Relaxed point defects in CdHg4Te5 (I-4m2)

Each is one defect in a periodic cell, named by the atoms that it adds and removes. Nearby atoms may have rearranged, and its site needn't be the most stable one. Unless it was free, the lattice is the bulk crystal's, which may come from another functional.

One Te vacancy (Cd5Hg20Te24, charge +2), relaxed in r2SCAN+rVV10:
49
Lattice="9.2311 4.6156 0 4.6156 -9.2311 0 2.3078 2.3078 -16.2978" pbc="T T T"
Cd 11.567 -2.311 -16.293
Cd 11.555 2.305 -16.293
Te 6.922 -4.62 -14.732
Te 11.545 -4.621 -14.698
Te 6.947 0.001 -14.679
Te 11.543 -0.004 -14.694
Te 11.524 4.618 -14.693
Hg 9.209 -4.601 -13.15
Hg 4.614 -0.003 -13.126
Hg 9.255 -0.015 -13.071
Hg 13.875 -0.02 -13.138
Hg 9.218 4.612 -13.078
Te 4.519 -2.326 -11.48
Te 4.702 2.328 -11.48
Te 9.287 -2.345 -11.444
Te 13.786 -2.287 -11.444
Te 9.23 2.301 -11.443
Hg 6.884 -1.799 -10.217
Hg 2.339 1.792 -10.215
Hg 6.963 2.221 -9.791
Hg 11.486 2.401 -9.784
Hg 11.535 -2.306 -9.736
Te 11.526 -4.654 -8.208
Te 11.561 0.042 -8.211
Te 2.278 0.028 -8.092
Te 6.961 -0.024 -8.102
Hg 4.624 -0.017 -6.567
Hg 9.316 0.034 -6.524
Hg 9.151 4.558 -6.517
Hg 4.107 -4.6 -6.095
Hg 9.755 -4.649 -6.086
Te 4.641 -6.994 -4.863
Te 9.215 -2.246 -4.861
Te 9.23 2.296 -4.863
Te 4.651 -2.235 -4.825
Te 4.602 2.21 -4.829
Hg 6.91 -6.906 -3.17
Hg 2.298 -2.3 -3.22
Hg 6.95 -2.34 -3.161
Hg 11.544 -2.304 -3.226
Hg 6.936 2.283 -3.204
Te 6.932 -4.625 -1.574
Te 11.538 -4.62 -1.632
Te 2.318 -0.006 -1.606
Te 6.939 -0.012 -1.596
Te 11.542 0.003 -1.622
Cd 4.601 -4.593 -0.003
Cd 4.626 -0.007 -0.003
Cd 9.23 4.595 -0.03

One Te vacancy (Cd5Hg20Te24, charge -2), relaxed in r2SCAN+rVV10:
49
Lattice="9.2311 4.6156 0 4.6156 -9.2311 0 2.3078 2.3078 -16.2978" pbc="T T T"
Cd 6.95 -6.867 -16.195
Cd 6.944 -2.339 -16.218
Cd 11.512 -2.269 -16.229
Cd 11.493 2.244 -16.183
Te 11.652 -4.621 -14.651
Te 6.842 0.018 -14.648
Te 11.545 4.619 -14.622
Te 6.966 -4.592 -14.487
Te 11.528 -0.032 -14.479
Hg 9.378 -4.915 -13.008
Hg 9.131 0.262 -12.981
Hg 4.544 -0.165 -12.857
Hg 9.339 4.788 -12.84
Hg 13.874 -0.013 -12.727
Te 4.917 -2.332 -11.16
Te 4.598 2.172 -11.228
Te 9.271 2.442 -11.233
Te 13.551 -2.286 -11.148
Hg 7.991 -1.426 -10.969
Hg 10.427 -3.209 -10.937
Hg 6.762 -6.795 -9.665
Hg 11.712 2.21 -9.648
Hg 6.944 2.315 -9.419
Te 6.936 -4.321 -8.34
Te 11.504 -0.273 -8.349
Te 11.521 -4.394 -8.21
Te 6.951 -0.213 -8.215
Te 2.315 0.016 -8.102
Hg 4.605 -4.628 -6.784
Hg 9.162 -4.681 -6.682
Hg 9.296 0.034 -6.656
Hg 4.689 -0.024 -6.531
Hg 9.17 4.611 -6.531
Te 4.601 -6.858 -4.912
Te 4.571 -2.382 -4.904
Te 9.228 -2.322 -4.931
Te 4.642 2.323 -4.886
Te 9.218 2.279 -4.872
Hg 6.914 -6.885 -3.306
Hg 6.921 -2.303 -3.339
Hg 11.509 -2.28 -3.29
Hg 2.292 -2.336 -3.229
Hg 6.927 2.353 -3.213
Te 6.919 -4.59 -1.585
Te 2.279 0.031 -1.611
Te 6.927 -0.015 -1.598
Te 11.551 -4.559 -1.538
Te 11.516 -0.025 -1.516
Cd 4.599 0.004 -0.004

One Te vacancy (Cd5Hg20Te24, charge -1, atomic moments summing to 0.6 μB), relaxed in r2SCAN+rVV10:
49
Lattice="9.2311 4.6156 0 4.6156 -9.2311 0 2.3078 2.3078 -16.2978" pbc="T T T"
Cd 6.908 2.306 -16.279
Cd 6.943 -6.862 -16.208
Cd 6.943 -2.357 -16.233
Cd 11.507 -2.259 -16.237
Cd 11.502 2.243 -16.195
Te 11.642 -4.604 -14.632
Te 6.827 -0.008 -14.63
Te 11.543 4.62 -14.63
Te 6.946 -4.597 -14.483
Te 11.519 -0.026 -14.478
Hg 9.37 -4.903 -13.017
Hg 9.1 0.268 -12.999
Hg 4.506 -0.124 -12.841
Hg 9.35 4.746 -12.847
Hg 13.852 -0.007 -12.714
Te 4.933 -2.302 -11.17
Te 13.541 -2.317 -11.163
Te 4.589 2.223 -11.207
Te 9.277 2.397 -11.217
Hg 10.459 -3.068 -10.87
Hg 7.976 -1.532 -10.857
Hg 6.755 -6.793 -9.63
Hg 11.709 2.205 -9.611
Hg 6.934 2.319 -9.405
Te 6.922 -4.307 -8.369
Te 11.542 -0.293 -8.369
Te 11.491 -4.391 -8.23
Te 7.002 -0.204 -8.22
Te 2.317 0.016 -8.113
Hg 4.621 -4.632 -6.769
Hg 9.123 -4.666 -6.676
Hg 9.366 0.03 -6.642
Hg 4.696 -0.033 -6.545
Hg 9.168 4.625 -6.542
Te 4.598 -6.866 -4.925
Te 4.59 -2.379 -4.925
Te 9.226 -2.321 -4.941
Te 4.648 2.316 -4.922
Te 9.223 2.29 -4.902
Hg 6.92 -6.907 -3.319
Hg 6.925 -2.3 -3.321
Hg 11.506 -2.29 -3.285
Hg 2.309 -2.328 -3.248
Hg 6.931 2.342 -3.231
Te 6.918 -4.609 -1.608
Te 11.542 -4.577 -1.556
Te 2.286 0.02 -1.612
Te 6.922 -0.009 -1.598
Te 11.519 -0.02 -1.544

One interstitial Te atom (Cd5Hg20Te26, charge -2), relaxed in r2SCAN+rVV10:
51
Lattice="9.2311 4.6156 0 4.6156 -9.2311 0 2.3078 2.3078 -16.2978" pbc="T T T"
Cd 6.834 -2.496 -16.29
Cd 6.904 2.401 -16.282
Cd 2.448 2.325 -16.152
Cd 11.593 2.295 -16.243
Te 6.676 -0.064 -14.919
Te 11.791 -0.107 -14.78
Te 11.463 -4.54 -14.694
Te 11.487 4.593 -14.631
Te 6.944 -4.65 -14.511
Hg 9.206 -0.487 -13.817
Hg 4.589 -0.072 -12.97
Hg 9.124 4.673 -12.948
Hg 9.295 -4.688 -12.825
Hg 13.924 -0.204 -12.73
Te 9.105 1.94 -12.263
Te 9.136 -2.182 -11.568
Te 4.428 -2.365 -11.377
Te 4.669 2.19 -11.332
Te 13.79 -2.452 -11.125
Hg 7.307 1.48 -10.186
Hg 10.981 2.632 -10.095
Hg 6.809 -2.465 -9.89
Hg 6.994 -7.101 -9.525
Hg 11.243 -2.087 -9.519
Te 8.624 3.842 -8.908
Te 10.48 -4.598 -8.637
Te 11.691 0.327 -8.295
Te 6.937 -4.652 -8.071
Te 6.924 -0.233 -8.045
Te 2.969 -0.141 -7.985
Hg 9.384 0.125 -6.8
Hg 4.649 -4.525 -6.499
Hg 9.744 4.669 -6.481
Hg 9.288 -4.257 -6.207
Hg 4.75 0.95 -6.236
Te 4.685 -2.056 -5.042
Te 4.599 -6.935 -4.924
Te 9.407 2.295 -4.896
Te 9.2 -1.943 -4.73
Te 9.403 -6.376 -4.304
Hg 11.528 -2.461 -3.262
Hg 2.544 -2.419 -3.316
Hg 6.774 -2.384 -3.267
Hg 6.817 -6.969 -3.217
Hg 7.354 2.197 -3.064
Te 11.534 -0.079 -1.675
Te 6.858 -4.622 -1.57
Te 2.323 -0.064 -1.642
Te 11.723 -4.653 -1.532
Te 6.944 -0.086 -1.519
Cd 9.281 -4.661 -0.147

One interstitial Hg atom (Cd5Hg21Te25, charge +2), relaxed in r2SCAN+rVV10:
51
Lattice="9.2311 4.6156 0 4.6156 -9.2311 0 2.3078 2.3078 -16.2978" pbc="T T T"
Cd 11.534 -2.256 -16.296
Cd 11.55 2.255 -16.293
Te 6.902 -4.604 -14.699
Te 6.945 -0.006 -14.707
Te 11.532 0 -14.651
Te 11.465 -4.614 -14.603
Te 11.609 4.618 -14.603
Hg 13.842 0.011 -13.055
Hg 9.222 -0.006 -13.047
Hg 8.98 -4.569 -12.851
Hg 4.872 -0.043 -12.853
Hg 9.222 4.619 -12.872
Te 4.595 -2.356 -11.366
Te 9.245 -2.254 -11.361
Te 13.852 -2.26 -11.398
Te 4.613 2.308 -11.382
Te 9.23 2.267 -11.395
Hg 6.909 -6.932 -9.754
Hg 6.918 -2.314 -9.755
Hg 11.57 -2.293 -9.751
Hg 6.936 2.327 -9.763
Hg 11.509 2.32 -9.739
Te 11.538 -4.605 -8.157
Te 6.912 0.01 -8.165
Te 6.915 -4.617 -8.148
Te 2.307 0.005 -8.14
Te 11.542 0.007 -8.139
Hg 9.232 -4.654 -6.562
Hg 9.212 0.031 -6.569
Hg 9.218 4.583 -6.555
Hg 4.614 -4.617 -6.525
Hg 4.626 0.023 -6.547
Te 9.229 -2.306 -4.958
Te 4.646 -6.947 -4.929
Te 4.58 -2.29 -4.921
Te 4.574 2.312 -4.897
Te 9.278 2.302 -4.902
Hg 6.915 -2.57 -3.453
Hg 11.543 -2.046 -3.448
Hg 6.928 2.316 -3.425
Hg 6.899 -6.92 -3.267
Hg 2.322 -2.314 -3.253
Te 11.562 -4.522 -1.701
Te 6.907 -0.09 -1.702
Te 2.308 0.003 -1.653
Te 6.933 -4.643 -1.6
Te 11.538 0.025 -1.592
Cd 4.623 -4.617 -0.01
Cd 0.062 0.031 -0.005
Cd 4.556 -0.023 -0.009
Hg 6.929 2.302 -0.02

One interstitial Hg atom (Cd5Hg21Te25, charge +1, atomic moments summing to 0.7 μB), relaxed in r2SCAN+rVV10:
51
Lattice="9.2311 4.6156 0 4.6156 -9.2311 0 2.3078 2.3078 -16.2978" pbc="T T T"
Te 6.885 -4.616 -14.694
Te 6.958 0.005 -14.696
Te 11.539 0 -14.683
Te 11.398 -4.609 -14.559
Te 11.68 4.615 -14.557
Hg 9.242 -0.014 -13.057
Hg 13.831 0.019 -13.053
Hg 9.031 -4.568 -12.892
Hg 4.817 -0.03 -12.885
Hg 9.225 4.618 -12.944
Te 4.618 -2.353 -11.355
Te 9.229 -2.253 -11.355
Te 13.849 -2.274 -11.41
Te 4.604 2.316 -11.368
Te 9.237 2.278 -11.413
Hg 6.902 -6.946 -9.757
Hg 11.563 -2.302 -9.767
Hg 6.935 2.331 -9.786
Hg 11.516 2.322 -9.758
Hg 6.923 -2.312 -9.733
Te 11.55 -4.611 -8.158
Te 6.903 0.024 -8.161
Te 11.529 0.004 -8.155
Te 6.929 -4.629 -8.149
Te 2.302 -0.004 -8.132
Hg 9.245 -4.658 -6.557
Hg 4.609 -4.606 -6.556
Hg 9.206 0.03 -6.561
Hg 4.621 0.016 -6.529
Hg 9.219 4.597 -6.523
Te 9.232 -2.312 -4.976
Te 4.635 -6.914 -4.934
Te 4.595 -2.309 -4.923
Te 4.579 2.307 -4.887
Te 9.264 2.303 -4.889
Hg 6.932 -2.525 -3.405
Hg 11.531 -2.096 -3.407
Hg 6.922 2.314 -3.361
Hg 6.889 -6.939 -3.263
Hg 2.332 -2.294 -3.258
Te 11.558 -4.469 -1.744
Te 6.91 -0.145 -1.75
Te 6.937 -4.664 -1.598
Te 2.309 0.002 -1.625
Te 11.532 0.043 -1.601
Cd 4.618 -4.615 -0.003
Cd 9.253 -4.602 -0.007
Cd 0.021 -0.002 0
Cd 4.6 0.005 -0.004
Cd 9.216 -0.012 -0.004
Hg 6.927 2.301 -0.007

One interstitial Cd atom (Cd6Hg20Te25, charge +2), relaxed in r2SCAN+rVV10:
51
Lattice="9.2311 4.6156 0 4.6156 -9.2311 0 2.3078 2.3078 -16.2978" pbc="T T T"
Cd 11.521 -2.243 -16.296
Cd 11.558 2.247 -16.292
Te 6.906 -4.602 -14.701
Te 6.943 -0.004 -14.705
Te 11.477 -4.608 -14.625
Te 11.535 0.001 -14.643
Te 11.6 4.615 -14.623
Hg 13.852 0.004 -13.051
Hg 9.219 -0.003 -13.046
Hg 9.226 4.619 -12.891
Hg 8.972 -4.57 -12.842
Hg 4.878 -0.046 -12.845
Te 4.592 -2.361 -11.366
Te 9.249 -2.253 -11.363
Te 13.852 -2.268 -11.399
Te 4.609 2.307 -11.383
Te 9.229 2.273 -11.398
Hg 6.906 -6.932 -9.751
Hg 6.919 -2.317 -9.761
Hg 6.934 2.326 -9.766
Hg 11.572 -2.296 -9.747
Hg 11.504 2.323 -9.738
Te 11.538 -4.607 -8.157
Te 6.915 0.007 -8.169
Te 6.919 -4.616 -8.148
Te 2.306 0.005 -8.138
Te 11.541 0.008 -8.14
Hg 9.234 -4.652 -6.56
Hg 4.63 0.024 -6.551
Hg 9.211 0.028 -6.569
Hg 9.217 4.584 -6.551
Hg 4.614 -4.615 -6.529
Te 9.231 -2.306 -4.954
Te 4.652 -6.943 -4.927
Te 4.576 -2.286 -4.922
Te 4.583 2.311 -4.899
Te 9.265 2.301 -4.902
Hg 6.91 -2.571 -3.462
Hg 11.55 -2.044 -3.456
Hg 6.926 2.312 -3.403
Hg 6.911 -6.92 -3.266
Hg 2.312 -2.32 -3.259
Te 11.558 -4.539 -1.678
Te 6.91 -0.072 -1.681
Te 2.307 -0.002 -1.659
Te 6.928 -4.638 -1.604
Te 11.539 0.019 -1.595
Cd 4.621 -4.612 -0.01
Cd 0.068 0.034 -0.005
Cd 4.55 -0.024 -0.011
Cd 6.927 2.307 -0.011

Hg in place of one Te atom (Cd5Hg21Te24, charge -2), loosely relaxed in r2SCAN+rVV10:
50
Lattice="9.2311 4.6156 0 4.6156 -9.2311 0 2.3078 2.3078 -16.2978" pbc="T T T"
Cd 16.045 -2.204 -16.253
Cd 6.891 2.411 -16.29
Cd 11.527 2.24 -16.247
Te 7.092 0.003 -14.809
Te 11.417 4.641 -14.736
Te 6.945 -4.553 -14.598
Te 11.457 -4.531 -14.643
Te 11.544 -0.067 -14.622
Hg 4.691 -0.178 -13.459
Hg 9.151 4.665 -12.982
Hg 9.296 -0.113 -12.893
Hg 13.877 -0.022 -12.927
Hg 9.231 -4.471 -12.772
Te 4.775 2.14 -11.666
Te 4.443 -2.217 -11.532
Te 9.089 2.324 -11.39
Te 13.758 -2.316 -11.268
Te 8.896 -2.254 -11.134
Hg 2.445 1.737 -10.2
Hg 11.365 2.187 -9.759
Hg 11.245 -2.161 -9.614
Hg 6.811 2.406 -9.614
Hg 7.905 -4.87 -9.226
Hg 5.687 -2.823 -8.983
Te 6.955 -0.071 -8.275
Te 2.362 -0.048 -8.09
Te 11.309 -4.55 -8.003
Te 11.807 0.051 -8.001
Hg 9.303 0.031 -6.725
Hg 6.042 -4.317 -6.574
Hg 4.825 -0.005 -6.461
Hg 9.145 4.741 -6.549
Hg 8.764 -4.814 -6.334
Te 4.634 -6.667 -5.127
Te 9.211 -2.232 -4.959
Te 9.256 2.359 -4.973
Te 4.502 -2.354 -4.905
Te 4.666 2.187 -4.704
Hg 11.584 -2.181 -3.456
Hg 6.762 -6.994 -3.362
Hg 6.853 -2.158 -3.411
Hg 2.231 -2.252 -3.193
Hg 7.077 2.344 -3.202
Te 6.933 -4.587 -1.775
Te 11.528 -4.484 -1.692
Te 6.92 0.026 -1.579
Te 11.525 0.011 -1.584
Te 2.228 0.056 -1.559
Cd 4.689 -4.659 -0.09
Cd 9.188 -4.602 -0.093

Hg in place of one Te atom (Cd5Hg21Te24, charge -4), relaxed in r2SCAN+rVV10:
50
Lattice="9.2311 4.6156 0 4.6156 -9.2311 0 2.3078 2.3078 -16.2978" pbc="T T T"
Cd 11.481 -2.318 -16.286
Cd 16.108 -2.251 -16.269
Cd 6.88 2.314 -16.285
Te 11.336 -4.626 -14.656
Te 6.99 -0.022 -14.727
Te 11.713 0.017 -14.705
Te 11.478 4.62 -14.733
Te 6.928 -4.595 -14.606
Hg 9.38 -0.052 -13.138
Hg 4.622 -0.043 -13.143
Hg 9.09 4.632 -13.146
Hg 13.908 -0.058 -12.781
Hg 9.13 -4.611 -12.709
Te 9.267 2.296 -11.499
Te 13.884 -2.474 -11.364
Te 4.725 -2.234 -11.401
Te 4.558 2.156 -11.391
Te 9.174 -2.162 -11.346
Hg 11.599 2.02 -9.895
Hg 6.94 2.582 -9.924
Hg 11.53 -2.316 -9.758
Hg 6.951 -4.615 -9.562
Hg 6.901 -7.219 -9.145
Hg 6.931 -2.027 -9.024
Te 11.312 -4.573 -8.054
Te 11.799 -0.068 -8.038
Te 2.307 -0.424 -7.939
Te 6.965 0.458 -7.915
Hg 5.512 -4.812 -6.977
Hg 8.396 -4.392 -7.002
Hg 9.451 -0.042 -6.506
Hg 9.05 4.688 -6.523
Hg 4.627 0.046 -6.24
Te 4.624 -2.468 -4.981
Te 4.599 2.537 -4.951
Te 4.543 -6.858 -4.861
Te 9.279 -2.352 -4.855
Te 9.228 2.321 -4.835
Hg 6.916 -6.97 -3.393
Hg 6.901 -2.245 -3.387
Hg 2.393 -2.191 -3.34
Hg 6.841 2.185 -3.32
Hg 11.529 -2.366 -3.188
Te 6.925 -4.612 -1.669
Te 11.502 -4.711 -1.568
Te 6.903 -0.057 -1.558
Te 2.271 0.05 -1.588
Te 11.584 0.063 -1.636
Cd 4.653 -4.655 -0.025
Cd 9.288 0.008 -0.048

Hg in place of one Te atom (Cd5Hg21Te24, charge -1, atomic moments summing to 0.6 μB), relaxed in r2SCAN+rVV10:
50
Lattice="9.2311 4.6156 0 4.6156 -9.2311 0 2.3078 2.3078 -16.2978" pbc="T T T"
Cd 16.071 -2.309 -16.264
Te 6.985 -0.024 -14.762
Te 11.471 -4.581 -14.662
Te 11.517 -0.034 -14.66
Te 11.468 4.58 -14.688
Te 6.925 -4.607 -14.64
Hg 4.665 -0.205 -13.213
Hg 9.224 -0.055 -12.985
Hg 13.848 -0.071 -13.019
Hg 9.171 4.589 -13.019
Hg 9.206 -4.524 -12.91
Te 4.704 2.145 -11.618
Te 4.455 -2.363 -11.408
Te 9.146 2.289 -11.367
Te 9.07 -2.256 -11.253
Te 13.729 -2.349 -11.336
Hg 2.347 1.816 -10.107
Hg 11.377 2.153 -9.651
Hg 6.821 2.318 -9.707
Hg 11.369 -2.174 -9.592
Hg 6.518 -2.386 -9.475
Hg 7.962 -4.886 -9.181
Te 11.343 -4.601 -8.061
Te 2.263 -0.048 -8.067
Te 6.926 0.027 -8.042
Te 11.884 0.016 -7.94
Hg 6.106 -4.148 -6.872
Hg 9.414 0.046 -6.61
Hg 4.601 -0.053 -6.372
Hg 9.092 4.782 -6.437
Hg 8.972 -4.623 -6.305
Te 4.575 -6.59 -5.146
Te 4.47 -2.443 -4.928
Te 9.197 2.37 -4.93
Te 9.164 -2.2 -4.844
Te 4.517 2.26 -4.772
Hg 11.632 -2.26 -3.401
Hg 6.647 -6.953 -3.336
Hg 6.733 -2.232 -3.307
Hg 6.925 2.35 -3.273
Hg 2.249 -2.251 -3.225
Te 6.895 -4.607 -1.693
Te 11.511 -4.538 -1.664
Te 6.868 0.038 -1.614
Te 11.491 -0.004 -1.623
Te 2.217 0.055 -1.589
Cd 4.605 -4.655 -0.064
Cd 9.185 -4.61 -0.052
Cd 4.55 0.044 -0.006
Cd 9.186 -0.05 -0.007

Hg in place of one Te atom (Cd5Hg21Te24, charge -3, atomic moments summing to 0.6 μB), relaxed in r2SCAN+rVV10:
50
Lattice="9.2311 4.6156 0 4.6156 -9.2311 0 2.3078 2.3078 -16.2978" pbc="T T T"
Cd 16.088 -2.264 -16.276
Cd 6.876 2.364 -16.268
Te 7.049 -0.03 -14.783
Te 11.581 -0.018 -14.679
Te 11.486 4.616 -14.724
Te 6.955 -4.599 -14.622
Te 11.473 -4.572 -14.634
Hg 4.698 -0.157 -13.259
Hg 9.301 -0.145 -12.984
Hg 13.868 -0.068 -12.968
Hg 9.21 4.59 -13.017
Hg 9.228 -4.551 -12.808
Te 4.714 2.118 -11.59
Te 4.567 -2.303 -11.467
Te 9.176 2.267 -11.41
Te 13.779 -2.378 -11.334
Te 9.001 -2.257 -11.21
Hg 6.979 -7.258 -9.844
Hg 11.487 2.133 -9.792
Hg 11.384 -2.307 -9.673
Hg 6.87 2.471 -9.724
Hg 7.798 -4.715 -9.251
Hg 6.208 -2.405 -9.042
Te 2.305 -0.169 -8.07
Te 6.956 0.172 -8.06
Te 11.225 -4.573 -7.983
Te 11.802 -0.04 -8.027
Hg 5.521 -4.426 -7.058
Hg 9.389 0.06 -6.552
Hg 9.058 4.783 -6.606
Hg 8.301 -4.556 -6.407
Hg 4.652 0.025 -6.366
Te 4.631 -6.688 -5.067
Te 4.575 -2.388 -4.918
Te 9.239 -2.229 -4.861
Te 9.247 2.416 -4.925
Te 4.632 2.377 -4.838
Hg 6.844 -6.993 -3.377
Hg 11.65 -2.336 -3.376
Hg 2.315 -2.245 -3.274
Hg 6.868 -2.219 -3.326
Hg 6.961 2.253 -3.287
Te 6.927 -4.625 -1.705
Te 11.524 -4.606 -1.644
Te 2.255 0.041 -1.577
Te 6.901 0.003 -1.556
Te 11.544 0.004 -1.646
Cd 4.639 -4.669 -0.068
Cd 9.198 -4.617 -0.043
Cd 9.259 -0.023 -0.019

Cd in place of one Te atom (Cd6Hg20Te24, charge +2), relaxed in r2SCAN+rVV10:
50
Lattice="9.2311 4.6156 0 4.6156 -9.2311 0 2.3078 2.3078 -16.2978" pbc="T T T"
Cd 6.885 -2.278 -16.287
Cd 11.544 2.298 -16.282
Te 6.896 -4.628 -14.731
Te 11.542 -4.598 -14.708
Te 6.937 0.014 -14.655
Te 11.504 -0.006 -14.668
Te 11.512 4.628 -14.696
Hg 9.205 -4.558 -13.168
Hg 13.848 -0.042 -13.115
Hg 4.598 0.072 -13.125
Hg 9.214 4.567 -13.085
Hg 9.228 -0.033 -13.004
Te 4.525 -2.3 -11.509
Te 4.619 2.376 -11.464
Te 9.242 -2.37 -11.389
Te 13.777 -2.309 -11.43
Te 9.207 2.303 -11.414
Hg 6.918 -7.171 -10.006
Hg 6.842 -2.137 -10.018
Hg 6.899 2.186 -9.833
Hg 11.511 2.415 -9.817
Hg 11.529 -2.278 -9.716
Cd 6.551 -4.636 -8.437
Te 11.464 -4.674 -8.236
Te 11.529 0.071 -8.197
Te 6.945 -0.068 -8.148
Te 2.262 0.045 -8.102
Hg 4.631 0.003 -6.573
Hg 9.111 4.563 -6.555
Hg 9.261 0.066 -6.504
Hg 4.409 -4.581 -6.354
Hg 9.612 -4.644 -6.177
Te 4.614 -6.954 -4.944
Te 4.652 -2.259 -4.879
Te 9.16 -2.25 -4.899
Te 9.201 2.327 -4.872
Te 4.544 2.233 -4.847
Hg 2.299 -2.335 -3.264
Hg 11.518 -2.273 -3.294
Hg 6.837 -6.909 -3.181
Hg 6.911 -2.334 -3.153
Hg 6.896 2.293 -3.214
Te 11.53 -4.584 -1.676
Te 6.91 -4.626 -1.572
Te 2.316 -0.027 -1.64
Te 6.926 0.003 -1.599
Te 11.523 -0.008 -1.634
Cd 9.223 4.599 -0.056
Cd 9.265 -4.59 -0.014
Cd 4.609 -0.002 0

Cd in place of one Te atom (Cd6Hg20Te24, charge -2), loosely relaxed in r2SCAN+rVV10:
50
Lattice="9.2311 4.6156 0 4.6156 -9.2311 0 2.3078 2.3078 -16.2978" pbc="T T T"
Cd 11.448 -2.351 -16.237
Te 6.841 -4.56 -14.677
Te 6.78 -0.008 -14.734
Te 11.619 0.026 -14.721
Te 11.393 4.646 -14.741
Te 11.568 -4.635 -14.608
Hg 9.18 0.201 -13.277
Hg 9.167 -4.595 -13.031
Hg 4.414 -0.008 -13.034
Hg 13.788 -0.014 -12.852
Hg 9.2 4.922 -12.844
Te 9.442 -2.121 -11.672
Te 9.317 2.387 -11.496
Te 4.748 -2.231 -11.383
Te 4.569 2.343 -11.441
Te 14.255 -2.161 -11.125
Hg 11.708 -1.998 -9.993
Hg 6.997 2.549 -9.915
Hg 7.382 -2.355 -9.752
Hg 11.654 2.244 -9.804
Hg 8.069 -6.659 -8.713
Te 11.606 -4.384 -8.271
Te 6.611 0.201 -8.337
Te 2.186 0.005 -8.207
Cd 6.684 -4.26 -8.118
Te 11.453 0.038 -8.057
Hg 9.266 -4.969 -6.798
Hg 8.928 -0.084 -6.85
Hg 4.795 -5.239 -6.611
Hg 4.436 -0.164 -6.465
Hg 9.182 4.47 -6.501
Te 8.967 -2.509 -5.213
Te 4.462 -2.548 -5.001
Te 9.142 2.123 -4.933
Te 4.532 2.197 -4.812
Te 13.612 -2.604 -4.658
Hg 6.754 -2.341 -3.426
Hg 11.08 -2.426 -3.346
Hg 2.245 -2.217 -3.332
Hg 6.798 -6.928 -3.24
Hg 6.895 2.257 -3.249
Te 11.452 -0.048 -1.773
Te 6.91 -0.112 -1.657
Te 11.421 -4.665 -1.6
Te 6.873 -4.593 -1.628
Te 2.264 -0.005 -1.568
Cd 4.506 -4.629 -0.09
Cd 9.24 0.02 -0.05
Cd 13.763 -4.543 0
Cd 4.626 0.013 -0.006

Cd in place of one Te atom (Cd6Hg20Te24, charge -4), loosely relaxed in r2SCAN+rVV10:
50
Lattice="9.2311 4.6156 0 4.6156 -9.2311 0 2.3078 2.3078 -16.2978" pbc="T T T"
Te 11.428 -4.639 -14.75
Te 6.911 -0.044 -14.683
Te 11.552 0.015 -14.703
Te 11.481 4.628 -14.742
Te 6.875 -4.595 -14.642
Hg 9.105 4.661 -13.108
Hg 9.233 -0.053 -13.026
Hg 4.533 -0.044 -13.017
Hg 9.202 -4.669 -12.938
Hg 13.77 -0.012 -12.881
Te 9.255 2.324 -11.475
Te 13.953 -2.4 -11.414
Te 4.74 -2.29 -11.358
Te 9.22 -2.307 -11.386
Te 4.578 2.258 -11.374
Hg 11.606 -2.321 -9.816
Hg 11.566 2.217 -9.785
Hg 6.955 2.57 -9.806
Hg 7.05 -6.468 -9.279
Hg 7.272 -2.522 -9.106
Cd 5.274 -4.415 -8.739
Te 2.415 -0.025 -8.231
Te 6.933 0.226 -8.173
Te 11.633 -0.052 -8.075
Te 11.388 -4.514 -8.031
Hg 8.351 -4.58 -7.432
Hg 9.261 4.578 -6.779
Hg 9.181 -0.096 -6.46
Hg 4.655 0.108 -6.426
Hg 5.857 -5.042 -6.05
Te 9.205 -2.544 -5.054
Te 4.562 -2.347 -5.028
Te 4.637 2.549 -5.02
Te 9.261 2.295 -4.924
Te 13.792 -2.665 -4.659
Hg 6.902 -2.227 -3.491
Hg 6.871 2.268 -3.383
Hg 7.066 -7.014 -3.328
Hg 2.365 -2.174 -3.336
Hg 11.33 -2.228 -3.306
Te 6.909 -4.584 -1.723
Te 6.932 -0.032 -1.662
Te 11.482 -4.632 -1.632
Te 11.563 0.063 -1.648
Te 2.303 0.013 -1.527
Cd 9.252 0.009 -0.051
Cd 4.661 -4.651 -0.042
Cd 9.175 -4.603 -0.045
Cd 13.763 -4.556 -0.004
Cd 4.658 -0.066 -0.004

Cd in place of one Te atom (Cd6Hg20Te24, charge -1, atomic moments summing to 0.6 μB), relaxed in r2SCAN+rVV10:
50
Lattice="9.2311 4.6156 0 4.6156 -9.2311 0 2.3078 2.3078 -16.2978" pbc="T T T"
Cd 11.483 -2.34 -16.292
Te 6.867 -4.593 -14.684
Te 6.845 -0.017 -14.731
Te 11.572 -0.03 -14.677
Te 11.436 4.632 -14.746
Te 11.56 -4.624 -14.647
Hg 9.2 -4.63 -13.059
Hg 4.498 0.026 -13.102
Hg 9.185 0.02 -13.143
Hg 13.825 -0.128 -12.926
Hg 9.218 4.847 -12.924
Te 4.636 -2.276 -11.489
Te 9.241 -2.266 -11.484
Te 9.299 2.343 -11.526
Te 4.551 2.316 -11.428
Te 14.202 -2.248 -11.156
Hg 11.659 -2.173 -10.031
Hg 6.986 2.506 -9.977
Hg 6.955 -2.141 -9.78
Hg 11.599 2.305 -9.823
Hg 8.018 -6.597 -8.751
Te 11.588 -4.469 -8.257
Te 2.225 0.028 -8.222
Te 11.412 0.002 -8.196
Te 6.732 0.236 -8.213
Cd 6.704 -4.189 -8.069
Hg 9.257 -4.974 -6.75
Hg 9.049 -0.075 -6.661
Hg 4.535 -4.745 -6.588
Hg 4.455 -0.132 -6.497
Hg 9.201 4.516 -6.529
Te 9.057 -2.516 -5.164
Te 4.502 -2.407 -4.868
Te 13.732 -2.395 -4.882
Te 9.178 2.2 -4.917
Te 4.563 2.197 -4.814
Hg 6.877 -2.372 -3.357
Hg 11.304 -2.418 -3.413
Hg 6.811 -6.943 -3.266
Hg 2.213 -2.312 -3.229
Hg 6.91 2.242 -3.235
Te 11.446 -0.101 -1.718
Te 6.873 -4.632 -1.627
Te 11.463 -4.644 -1.649
Te 6.916 -0.104 -1.642
Te 2.266 -0.002 -1.599
Cd 4.519 -4.641 -0.07
Cd 13.779 -4.57 -0.024
Cd 4.611 0.004 -0.013
Cd 9.212 -0.033 0.002
